Relaxed structures: P63/mmc Ti(10-10) on Fm-3m CaS(100)

6 cells of Ti(10-10) on 5 of CaS(100), with [0001] along [01-3]; the film is strained by +2.2% and −3.1% in the plane and −0.2% along its normal. The learned potential PET-MAD placed the film on the substrate, for up to three pairs of terminations. DFT then relaxed up to 6 Å on each side of the interface, with the rest of the substrate held and the rest of the film rigid, and the same atoms of each slab alone.

The interface (Ca35S35Ti60), relaxed in r2SCAN+rVV10:
130
Lattice="4.0193 8.0386 0 -8.0386 4.0193 0 0 0 43.2" pbc="T T F"
S -2.006 2.008 6.509
S -6.026 6.027 6.509
S -2.006 6.027 6.509
S 2.013 6.027 6.509
S -2.006 10.046 6.509
Ca -4.016 4.017 6.59
Ca 0.003 4.017 6.59
Ca -4.016 8.036 6.59
Ca 0.003 8.036 6.59
Ca -4.016 12.055 6.59
Ca -2.007 2.009 9.349
Ca -6.027 6.028 9.349
Ca -2.007 6.028 9.349
Ca 2.012 6.028 9.349
Ca -2.007 10.047 9.349
S 0 -0.001 9.383
S -4.019 4.019 9.383
S 0 4.019 9.383
S -4.019 8.038 9.383
S 0 8.038 9.383
Ca 0 0 12.206
S -2.01 2.01 12.206
Ca -4.019 4.019 12.206
Ca 0 4.019 12.206
S -6.029 6.029 12.206
S -2.01 6.029 12.206
S 2.01 6.029 12.206
Ca -4.019 8.039 12.206
Ca 0 8.039 12.206
S -2.01 10.048 12.206
S 0 0 15.048
Ca -2.01 2.01 15.048
S -4.019 4.019 15.048
S 0 4.019 15.048
Ca -6.029 6.029 15.048
Ca -2.01 6.029 15.048
Ca 2.01 6.029 15.048
S -4.019 8.039 15.048
S 0 8.039 15.048
Ca -2.01 10.048 15.048
Ca 0 0 17.89
S -2.01 2.01 17.89
Ca -4.019 4.019 17.89
Ca 0 4.019 17.89
S -6.029 6.029 17.89
S -2.01 6.029 17.89
S 2.01 6.029 17.89
Ca -4.019 8.039 17.89
Ca 0 8.039 17.89
S -2.01 10.048 17.89
Ca -1.988 2.058 20.68
S 0.015 4.059 20.717
Ca -6.05 5.996 20.687
Ca -1.977 6.027 20.731
Ca 2.014 6.025 20.737
S -4.009 8 20.723
S 3.995 8.016 20.699
S 0.001 8.061 20.713
S -4.012 4.033 20.768
Ca -2.038 10.054 20.777
S -1.932 2.184 23.423
S -6.099 5.913 23.422
Ca -4.087 7.823 23.484
Ca 3.913 8.024 23.533
Ca 0.145 8.335 23.45
Ca 0.123 4.031 23.581
Ca -4.129 3.954 23.668
S 2.017 6.015 23.653
S -2.209 9.917 23.73
S -1.639 6.28 24.017
Ti -1.778 2.523 25.881
Ti -6.413 5.545 25.882
Ti 0.529 6.523 25.939
Ti -2.01 8.094 25.919
Ti -5.066 9.501 26.017
Ti -1.92 5.228 26.3
Ti -2.515 10.899 26.273
Ti -4.231 3.901 26.696
Ti 3.09 8.101 26.834
Ti 0.692 3.945 26.921
Ti -4.311 6.855 26.879
Ti 0.264 9.165 26.902
Ti -0.981 7.188 28.329
Ti -3.409 8.916 28.334
Ti 1.776 6.103 28.405
Ti -2.615 3.438 28.504
Ti -5.851 4.76 28.489
Ti -0.246 2.018 28.639
Ti -1.083 10.054 29.14
Ti -5.777 7.46 29.188
Ti -3.332 6.091 29.257
Ti 1.38 8.685 29.3
Ti -3.974 11.389 29.347
Ti -0.415 4.702 29.357
Ti -1.555 2.718 31.019
Ti -4.235 4.058 31.019
Ti -6.914 5.398 31.019
Ti 0.454 6.738 31.019
Ti -2.225 8.077 31.019
Ti -4.905 9.417 31.019
Ti 0.788 4.058 31.808
Ti -1.891 5.397 31.808
Ti -4.571 6.737 31.808
Ti 2.798 8.077 31.808
Ti 0.119 9.417 31.808
Ti -2.561 10.756 31.808
Ti -0.222 2.055 33.542
Ti -2.901 3.394 33.542
Ti -5.581 4.734 33.542
Ti 1.788 6.074 33.542
Ti -0.892 7.414 33.542
Ti -3.571 8.754 33.542
Ti -0.556 4.732 34.3
Ti -3.236 6.072 34.3
Ti -5.915 7.412 34.3
Ti 1.454 8.751 34.3
Ti -1.226 10.091 34.3
Ti -3.906 11.431 34.3
Ti -1.564 2.727 35.946
Ti -4.244 4.066 35.946
Ti -6.923 5.406 35.946
Ti 0.446 6.746 35.946
Ti -2.234 8.086 35.946
Ti -4.914 9.426 35.946
Ti 0.779 4.066 36.715
Ti -1.901 5.405 36.715
Ti -4.58 6.745 36.715
Ti 2.788 8.085 36.715
Ti 0.109 9.425 36.715
Ti -2.571 10.765 36.715

The strained slab of P63/mmc Ti(10-10) alone (Ti60), relaxed in r2SCAN+rVV10:
60
Lattice="4.0193 8.0386 0 -8.0386 4.0193 0 0 0 24" pbc="T T F"
Ti -1.577 2.608 6.58
Ti -4.253 3.947 6.583
Ti -6.925 5.281 6.579
Ti 0.443 6.622 6.582
Ti -2.242 7.964 6.578
Ti -4.93 9.309 6.582
Ti 0.782 3.937 7.391
Ti -1.895 5.28 7.393
Ti -4.575 6.621 7.393
Ti 2.795 7.962 7.392
Ti 0.112 9.298 7.392
Ti -2.567 10.637 7.392
Ti -0.26 1.95 9.072
Ti -2.938 3.288 9.07
Ti -5.62 4.629 9.07
Ti 1.749 5.968 9.069
Ti -0.932 7.309 9.071
Ti -3.608 8.648 9.071
Ti -0.586 4.625 9.868
Ti -3.266 5.963 9.868
Ti -5.944 7.304 9.868
Ti 1.424 8.643 9.867
Ti -1.255 9.984 9.868
Ti -3.936 11.323 9.868
Ti -1.594 2.616 11.605
Ti -4.273 3.956 11.605
Ti -6.953 5.296 11.605
Ti 0.416 6.635 11.605
Ti -2.264 7.975 11.605
Ti -4.943 9.315 11.605
Ti 0.75 3.955 12.394
Ti -1.929 5.295 12.394
Ti -4.609 6.635 12.394
Ti 2.76 7.974 12.394
Ti 0.08 9.314 12.394
Ti -2.599 10.654 12.394
Ti -0.26 1.952 14.128
Ti -2.939 3.292 14.128
Ti -5.619 4.632 14.128
Ti 1.75 5.972 14.128
Ti -0.93 7.311 14.128
Ti -3.609 8.651 14.128
Ti -0.595 4.63 14.886
Ti -3.274 5.97 14.886
Ti -5.954 7.309 14.886
Ti 1.415 8.649 14.886
Ti -1.264 9.989 14.886
Ti -3.944 11.329 14.886
Ti -1.603 2.625 16.532
Ti -4.282 3.964 16.532
Ti -6.962 5.304 16.532
Ti 0.407 6.644 16.532
Ti -2.272 7.984 16.532
Ti -4.952 9.323 16.532
Ti 0.74 3.963 17.301
Ti -1.939 5.303 17.301
Ti -4.619 6.643 17.301
Ti 2.75 7.983 17.301
Ti 0.071 9.322 17.301
Ti -2.609 10.662 17.301
